Relaxed structures from a DFT study of Hhfac adsorbed on Ir(211)

They can include metastable forms and reference structures, such as a clean host or a free molecule. Learned potentials proposed many of the starting structures, and made any amorphous part.

A slab (C5F6H2Ir120O2), relaxed in rev-vdW-DF2 with the first 60 atoms held:
135
Lattice="13.643 0 0 -2.7286 13.3674 0 0 0 25" pbc="T T F"
Ir 6.822 0 6
Ir -0.273 1.337 6
Ir 6.276 2.674 6
Ir -0.819 4.01 6
Ir 5.73 5.347 6
Ir -1.364 6.684 6
Ir 5.184 8.02 6
Ir -1.91 9.357 6
Ir 4.639 10.694 6
Ir -2.456 12.031 6
Ir 2.183 0.446 6.788
Ir 8.732 1.782 6.788
Ir 1.637 3.119 6.788
Ir 8.186 4.456 6.788
Ir 1.091 5.792 6.788
Ir 7.64 7.129 6.788
Ir 0.546 8.466 6.788
Ir 7.094 9.803 6.788
Ir 0 11.139 6.788
Ir 6.549 12.476 6.788
Ir 11.187 0.891 7.575
Ir 4.093 2.228 7.575
Ir 10.642 3.565 7.575
Ir 3.547 4.901 7.575
Ir 10.096 6.238 7.575
Ir 3.002 7.575 7.575
Ir 9.55 8.912 7.575
Ir 2.456 10.248 7.575
Ir 9.004 11.585 7.575
Ir 1.91 12.922 7.575
Ir 0 0 8.363
Ir 6.549 1.337 8.363
Ir -0.546 2.674 8.363
Ir 6.003 4.01 8.363
Ir -1.091 5.347 8.363
Ir 5.457 6.684 8.363
Ir -1.637 8.02 8.363
Ir 4.912 9.357 8.363
Ir -2.183 10.694 8.363
Ir 4.366 12.031 8.363
Ir 9.004 0.446 9.151
Ir 1.91 1.782 9.151
Ir 8.459 3.119 9.151
Ir 1.364 4.456 9.151
Ir 7.913 5.792 9.151
Ir 0.819 7.129 9.151
Ir 7.367 8.466 9.151
Ir 0.273 9.803 9.151
Ir 6.822 11.139 9.151
Ir -0.273 12.476 9.151
Ir 4.366 0.891 9.938
Ir 10.914 2.228 9.938
Ir 3.82 3.565 9.938
Ir 10.369 4.901 9.938
Ir 3.274 6.238 9.938
Ir 9.823 7.575 9.938
Ir 2.729 8.912 9.938
Ir 9.277 10.248 9.938
Ir 2.183 11.585 9.938
Ir 8.732 12.922 9.938
Ir 13.345 1.331 10.717
Ir 6.248 2.668 10.719
Ir 12.799 4.008 10.719
Ir 5.701 5.34 10.721
Ir 12.256 6.68 10.721
Ir 5.155 8.013 10.723
Ir 11.708 9.35 10.719
Ir 4.608 10.69 10.72
Ir 11.162 12.027 10.718
Ir 4.064 13.364 10.719
Ir 2.146 0.439 11.449
Ir 8.692 1.775 11.454
Ir 1.601 3.117 11.453
Ir 8.149 4.449 11.454
Ir 1.067 5.788 11.453
Ir 7.605 7.122 11.454
Ir 0.517 8.458 11.46
Ir 7.059 9.796 11.453
Ir -0.031 11.129 11.451
Ir 6.508 12.469 11.453
Ir 11.189 0.893 12.259
Ir 4.089 2.249 12.266
Ir 10.645 3.567 12.26
Ir 3.543 4.925 12.296
Ir 10.101 6.24 12.261
Ir 3.002 7.582 12.315
Ir 9.555 8.912 12.261
Ir 2.465 10.223 12.3
Ir 9.008 11.586 12.258
Ir 1.914 12.912 12.26
Ir 13.629 0.001 13.143
Ir 6.542 1.336 13.14
Ir 13.083 2.669 13.137
Ir 6.005 4.017 13.136
Ir 12.546 5.348 13.147
Ir 5.463 6.686 13.128
Ir 4.923 9.358 13.115
Ir 11.445 10.696 13.133
Ir 4.364 12.031 13.136
Ir 12.003 8.023 13.152
Ir 8.982 0.442 13.78
Ir 1.876 1.77 13.77
Ir 8.437 3.116 13.78
Ir 1.323 4.433 13.773
Ir 7.898 5.789 13.782
Ir 0.773 7.115 13.77
Ir 7.356 8.464 13.777
Ir 0.229 9.816 13.775
Ir 6.805 11.139 13.776
Ir -0.309 12.474 13.772
Ir 4.254 0.867 14.494
Ir 10.81 2.207 14.502
Ir 3.732 3.502 14.497
Ir 10.268 4.881 14.503
Ir 9.725 7.555 14.505
Ir 9.175 10.23 14.502
Ir 2.061 11.614 14.499
Ir 8.627 12.903 14.503
Ir 3.19 6.176 14.608
Ir 2.685 8.938 14.569
C 3.758 6.988 16.521
C 3.515 8.447 16.474
O 2.255 8.903 16.601
C 2.654 6.076 16.737
F 5.836 8.943 16.73
H 4.768 6.656 16.777
F 4.446 10.635 16.805
H 1.376 7.478 16.929
O 1.391 6.488 17.05
F 4.119 4.209 17.137
C 4.593 9.332 17.101
F 1.96 3.866 17.304
C 2.926 4.782 17.496
F 4.523 9.21 18.454
F 3.004 5.03 18.821

A slab (C5F6H2Ir120O2), relaxed in rev-vdW-DF2 with the first 60 atoms held:
135
Lattice="13.643 0 0 -2.7286 13.3674 0 0 0 25" pbc="T T F"
Ir 6.822 0 6
Ir -0.273 1.337 6
Ir 6.276 2.674 6
Ir -0.819 4.01 6
Ir 5.73 5.347 6
Ir -1.364 6.684 6
Ir 5.184 8.02 6
Ir -1.91 9.357 6
Ir 4.639 10.694 6
Ir -2.456 12.031 6
Ir 2.183 0.446 6.788
Ir 8.732 1.782 6.788
Ir 1.637 3.119 6.788
Ir 8.186 4.456 6.788
Ir 1.091 5.792 6.788
Ir 7.64 7.129 6.788
Ir 0.546 8.466 6.788
Ir 7.094 9.803 6.788
Ir 0 11.139 6.788
Ir 6.549 12.476 6.788
Ir 11.187 0.891 7.575
Ir 4.093 2.228 7.575
Ir 10.642 3.565 7.575
Ir 3.547 4.901 7.575
Ir 10.096 6.238 7.575
Ir 3.002 7.575 7.575
Ir 9.55 8.912 7.575
Ir 2.456 10.248 7.575
Ir 9.004 11.585 7.575
Ir 1.91 12.922 7.575
Ir 0 0 8.363
Ir 6.549 1.337 8.363
Ir -0.546 2.674 8.363
Ir 6.003 4.01 8.363
Ir -1.091 5.347 8.363
Ir 5.457 6.684 8.363
Ir -1.637 8.02 8.363
Ir 4.912 9.357 8.363
Ir -2.183 10.694 8.363
Ir 4.366 12.031 8.363
Ir 9.004 0.446 9.151
Ir 1.91 1.782 9.151
Ir 8.459 3.119 9.151
Ir 1.364 4.456 9.151
Ir 7.913 5.792 9.151
Ir 0.819 7.129 9.151
Ir 7.367 8.466 9.151
Ir 0.273 9.803 9.151
Ir 6.822 11.139 9.151
Ir -0.273 12.476 9.151
Ir 4.366 0.891 9.938
Ir 10.914 2.228 9.938
Ir 3.82 3.565 9.938
Ir 10.369 4.901 9.938
Ir 3.274 6.238 9.938
Ir 9.823 7.575 9.938
Ir 2.729 8.912 9.938
Ir 9.277 10.248 9.938
Ir 2.183 11.585 9.938
Ir 8.732 12.922 9.938
Ir 13.341 1.329 10.719
Ir 6.251 2.67 10.722
Ir 12.796 4.006 10.725
Ir 5.706 5.34 10.72
Ir 12.249 6.679 10.719
Ir 5.159 8.016 10.72
Ir 11.703 9.353 10.719
Ir 4.614 10.688 10.718
Ir 11.16 12.025 10.718
Ir 4.068 13.364 10.719
Ir 2.145 0.439 11.454
Ir 8.701 1.78 11.457
Ir 1.605 3.112 11.454
Ir 8.161 4.447 11.458
Ir 1.056 5.786 11.454
Ir 7.607 7.12 11.452
Ir 0.507 8.459 11.454
Ir 7.06 9.795 11.45
Ir -0.039 11.132 11.454
Ir 6.515 12.472 11.451
Ir 11.178 0.922 12.29
Ir 4.096 2.229 12.261
Ir 10.649 3.558 12.32
Ir 3.55 4.902 12.261
Ir 10.099 6.215 12.29
Ir 3.007 7.576 12.261
Ir 9.557 8.895 12.268
Ir 2.46 10.25 12.259
Ir 9.006 11.595 12.26
Ir 1.915 12.923 12.26
Ir -0.001 0.001 13.139
Ir 6.54 1.333 13.147
Ir -0.536 2.676 13.115
Ir 5.995 4.012 13.149
Ir -1.089 5.354 13.12
Ir 5.451 6.683 13.143
Ir -1.633 8.021 13.129
Ir 4.9 9.357 13.143
Ir 11.453 10.694 13.139
Ir 4.355 12.029 13.14
Ir 8.973 0.427 13.77
Ir 1.895 1.779 13.781
Ir 8.404 3.114 13.77
Ir 1.352 4.454 13.782
Ir 7.875 5.793 13.779
Ir 0.804 7.127 13.78
Ir 7.334 8.465 13.772
Ir 0.253 9.799 13.78
Ir 6.789 11.133 13.772
Ir -0.295 12.474 13.78
Ir 4.265 0.87 14.503
Ir 3.721 3.544 14.504
Ir 3.174 6.218 14.504
Ir 9.71 7.589 14.496
Ir 2.626 8.893 14.502
Ir 9.162 10.229 14.494
Ir 2.078 11.565 14.502
Ir 8.63 12.86 14.495
Ir 10.852 2.174 14.589
Ir 10.303 4.946 14.607
O 11.63 2.313 16.498
C 10.357 2.735 16.585
H 12.52 3.808 16.584
C 10.073 4.191 16.616
C 11.159 5.146 16.605
O 12.472 4.795 16.706
F 11.834 7.41 16.947
H 9.116 4.5 17.045
F 8.114 2.095 17.067
F 9.702 6.966 17.207
F 9.65 0.543 17.258
C 9.406 1.858 17.4
C 10.969 6.463 17.353
F 9.542 2.157 18.721
F 11.155 6.274 18.677

A slab (C5F6H2Ir120O2), relaxed in rev-vdW-DF2 with the first 60 atoms held:
135
Lattice="13.643 0 0 -2.7286 13.3674 0 0 0 25" pbc="T T F"
Ir 6.822 0 6
Ir -0.273 1.337 6
Ir 6.276 2.674 6
Ir -0.819 4.01 6
Ir 5.73 5.347 6
Ir -1.364 6.684 6
Ir 5.184 8.02 6
Ir -1.91 9.357 6
Ir 4.639 10.694 6
Ir -2.456 12.031 6
Ir 2.183 0.446 6.788
Ir 8.732 1.782 6.788
Ir 1.637 3.119 6.788
Ir 8.186 4.456 6.788
Ir 1.091 5.792 6.788
Ir 7.64 7.129 6.788
Ir 0.546 8.466 6.788
Ir 7.094 9.803 6.788
Ir 0 11.139 6.788
Ir 6.549 12.476 6.788
Ir 11.187 0.891 7.575
Ir 4.093 2.228 7.575
Ir 10.642 3.565 7.575
Ir 3.547 4.901 7.575
Ir 10.096 6.238 7.575
Ir 3.002 7.575 7.575
Ir 9.55 8.912 7.575
Ir 2.456 10.248 7.575
Ir 9.004 11.585 7.575
Ir 1.91 12.922 7.575
Ir 0 0 8.363
Ir 6.549 1.337 8.363
Ir -0.546 2.674 8.363
Ir 6.003 4.01 8.363
Ir -1.091 5.347 8.363
Ir 5.457 6.684 8.363
Ir -1.637 8.02 8.363
Ir 4.912 9.357 8.363
Ir -2.183 10.694 8.363
Ir 4.366 12.031 8.363
Ir 9.004 0.446 9.151
Ir 1.91 1.782 9.151
Ir 8.459 3.119 9.151
Ir 1.364 4.456 9.151
Ir 7.913 5.792 9.151
Ir 0.819 7.129 9.151
Ir 7.367 8.466 9.151
Ir 0.273 9.803 9.151
Ir 6.822 11.139 9.151
Ir -0.273 12.476 9.151
Ir 4.366 0.891 9.938
Ir 10.914 2.228 9.938
Ir 3.82 3.565 9.938
Ir 10.369 4.901 9.938
Ir 3.274 6.238 9.938
Ir 9.823 7.575 9.938
Ir 2.729 8.912 9.938
Ir 9.277 10.248 9.938
Ir 2.183 11.585 9.938
Ir 8.732 12.922 9.938
Ir 13.346 1.335 10.718
Ir 6.247 2.668 10.72
Ir 12.802 4.01 10.72
Ir 5.704 5.34 10.719
Ir 12.256 6.679 10.722
Ir 5.161 8.016 10.722
Ir 11.711 9.351 10.718
Ir 4.608 10.689 10.724
Ir 11.161 12.027 10.716
Ir 4.064 13.362 10.72
Ir 2.148 0.44 11.446
Ir -0.03 11.127 11.449
Ir 8.693 1.774 11.455
Ir 1.605 3.122 11.453
Ir 8.149 4.449 11.455
Ir 1.058 5.805 11.499
Ir 7.603 7.122 11.457
Ir 0.518 8.442 11.486
Ir 7.062 9.797 11.453
Ir 6.507 12.468 11.455
Ir 11.191 0.893 12.259
Ir 4.092 2.245 12.268
Ir 10.645 3.565 12.26
Ir 3.548 4.93 12.296
Ir 10.101 6.24 12.263
Ir 3.016 7.576 12.268
Ir 9.556 8.913 12.263
Ir 2.467 10.221 12.288
Ir 9.006 11.588 12.26
Ir 1.916 12.913 12.263
Ir 13.632 0 13.14
Ir 6.543 1.336 13.142
Ir 13.088 2.669 13.142
Ir 6.006 4.016 13.135
Ir 12.539 5.34 13.138
Ir 5.463 6.693 13.131
Ir 11.989 8.024 13.127
Ir 4.919 9.354 13.126
Ir 11.444 10.701 13.134
Ir 4.36 12.027 13.142
Ir 8.982 0.442 13.779
Ir 1.882 1.77 13.772
Ir 8.438 3.115 13.781
Ir 1.336 4.421 13.774
Ir 7.901 5.789 13.784
Ir 0.784 7.128 13.844
Ir 7.356 8.466 13.783
Ir 0.226 9.84 13.76
Ir 6.805 11.136 13.781
Ir -0.306 12.479 13.772
Ir 4.263 0.861 14.497
Ir 10.81 2.206 14.502
Ir 3.736 3.498 14.502
Ir 10.268 4.88 14.505
Ir 9.725 7.556 14.508
Ir 9.177 10.232 14.505
Ir 2.068 11.595 14.501
Ir 8.627 12.904 14.503
Ir 3.255 6.148 14.58
Ir 2.61 8.932 14.56
O 0.592 7.379 15.918
C 1.658 8.175 16.283
C 2.964 7.483 16.424
H 1.068 5.912 16.727
C 2.972 6.018 16.654
H 3.811 8.039 16.839
O 1.836 5.381 17.082
F 5.324 6.045 17.06
F 0.197 9.901 17.057
F 4.281 4.124 17.266
C 4.161 5.472 17.441
C 1.265 9.146 17.395
F 2.286 9.981 17.715
F 0.936 8.459 18.518
F 4.013 5.686 18.765

A slab (C5F6H2Ir120O2), relaxed in rev-vdW-DF2 with the first 60 atoms held:
135
Lattice="13.643 0 0 -2.7286 13.3674 0 0 0 25" pbc="T T F"
Ir 6.822 0 6
Ir -0.273 1.337 6
Ir 6.276 2.674 6
Ir -0.819 4.01 6
Ir 5.73 5.347 6
Ir -1.364 6.684 6
Ir 5.184 8.02 6
Ir -1.91 9.357 6
Ir 4.639 10.694 6
Ir -2.456 12.031 6
Ir 2.183 0.446 6.788
Ir 8.732 1.782 6.788
Ir 1.637 3.119 6.788
Ir 8.186 4.456 6.788
Ir 1.091 5.792 6.788
Ir 7.64 7.129 6.788
Ir 0.546 8.466 6.788
Ir 7.094 9.803 6.788
Ir 0 11.139 6.788
Ir 6.549 12.476 6.788
Ir 11.187 0.891 7.575
Ir 4.093 2.228 7.575
Ir 10.642 3.565 7.575
Ir 3.547 4.901 7.575
Ir 10.096 6.238 7.575
Ir 3.002 7.575 7.575
Ir 9.55 8.912 7.575
Ir 2.456 10.248 7.575
Ir 9.004 11.585 7.575
Ir 1.91 12.922 7.575
Ir 0 0 8.363
Ir 6.549 1.337 8.363
Ir -0.546 2.674 8.363
Ir 6.003 4.01 8.363
Ir -1.091 5.347 8.363
Ir 5.457 6.684 8.363
Ir -1.637 8.02 8.363
Ir 4.912 9.357 8.363
Ir -2.183 10.694 8.363
Ir 4.366 12.031 8.363
Ir 9.004 0.446 9.151
Ir 1.91 1.782 9.151
Ir 8.459 3.119 9.151
Ir 1.364 4.456 9.151
Ir 7.913 5.792 9.151
Ir 0.819 7.129 9.151
Ir 7.367 8.466 9.151
Ir 0.273 9.803 9.151
Ir 6.822 11.139 9.151
Ir -0.273 12.476 9.151
Ir 4.366 0.891 9.938
Ir 10.914 2.228 9.938
Ir 3.82 3.565 9.938
Ir 10.369 4.901 9.938
Ir 3.274 6.238 9.938
Ir 9.823 7.575 9.938
Ir 2.729 8.912 9.938
Ir 9.277 10.248 9.938
Ir 2.183 11.585 9.938
Ir 8.732 12.922 9.938
Ir 13.346 1.332 10.718
Ir 6.244 2.671 10.723
Ir 12.801 4.007 10.719
Ir 5.698 5.343 10.721
Ir 12.254 6.678 10.718
Ir 5.154 8.011 10.722
Ir 11.708 9.354 10.718
Ir 4.614 10.686 10.715
Ir 11.164 12.027 10.72
Ir 4.066 13.362 10.719
Ir -0.026 11.136 11.45
Ir 2.153 0.439 11.458
Ir 8.695 1.776 11.454
Ir 1.609 3.109 11.455
Ir 8.145 4.448 11.454
Ir 1.06 5.788 11.452
Ir 7.601 7.121 11.455
Ir 0.511 8.461 11.452
Ir 7.058 9.795 11.456
Ir 6.517 12.47 11.452
Ir 11.192 0.892 12.259
Ir 4.106 2.193 12.318
Ir 10.648 3.566 12.26
Ir 3.55 4.897 12.269
Ir 10.097 6.238 12.258
Ir 2.995 7.616 12.305
Ir 9.554 8.913 12.259
Ir 2.455 10.26 12.27
Ir 9.011 11.586 12.261
Ir 1.908 12.935 12.295
Ir 13.634 0.004 13.149
Ir 6.561 1.338 13.119
Ir 13.085 2.675 13.134
Ir 6 4.01 13.139
Ir 12.543 5.349 13.145
Ir 5.452 6.683 13.141
Ir 11.99 8.012 13.139
Ir 4.917 9.365 13.135
Ir 11.457 10.694 13.146
Ir 4.375 12.031 13.111
Ir 8.993 0.44 13.775
Ir 1.872 1.788 13.78
Ir 8.444 3.118 13.778
Ir 1.328 4.449 13.775
Ir 7.891 5.789 13.781
Ir 0.788 7.119 13.778
Ir 7.349 8.464 13.781
Ir 0.223 9.771 13.762
Ir 6.808 11.139 13.781
Ir -0.324 12.473 13.757
Ir 10.812 2.208 14.502
Ir 3.699 3.586 14.507
Ir 10.265 4.882 14.502
Ir 3.164 6.2 14.506
Ir 9.719 7.553 14.501
Ir 2.652 8.864 14.542
Ir 9.178 10.229 14.502
Ir 2.098 11.534 14.537
Ir 8.634 12.903 14.506
Ir 4.337 0.888 14.592
C 2.819 12.139 16.439
C 5.199 0.217 16.492
C 1.872 11.041 16.549
O 3.95 0.641 16.604
H 3.873 11.891 16.602
F 7.519 0.792 16.739
O 2.52 9.761 16.747
F -0.417 11.82 16.808
F 6.064 2.42 16.904
C 6.264 1.112 17.141
H 1.885 9.164 17.199
C 0.568 11.108 17.36
F 0.086 9.829 17.533
F 6.22 0.928 18.489
F 0.803 11.601 18.597
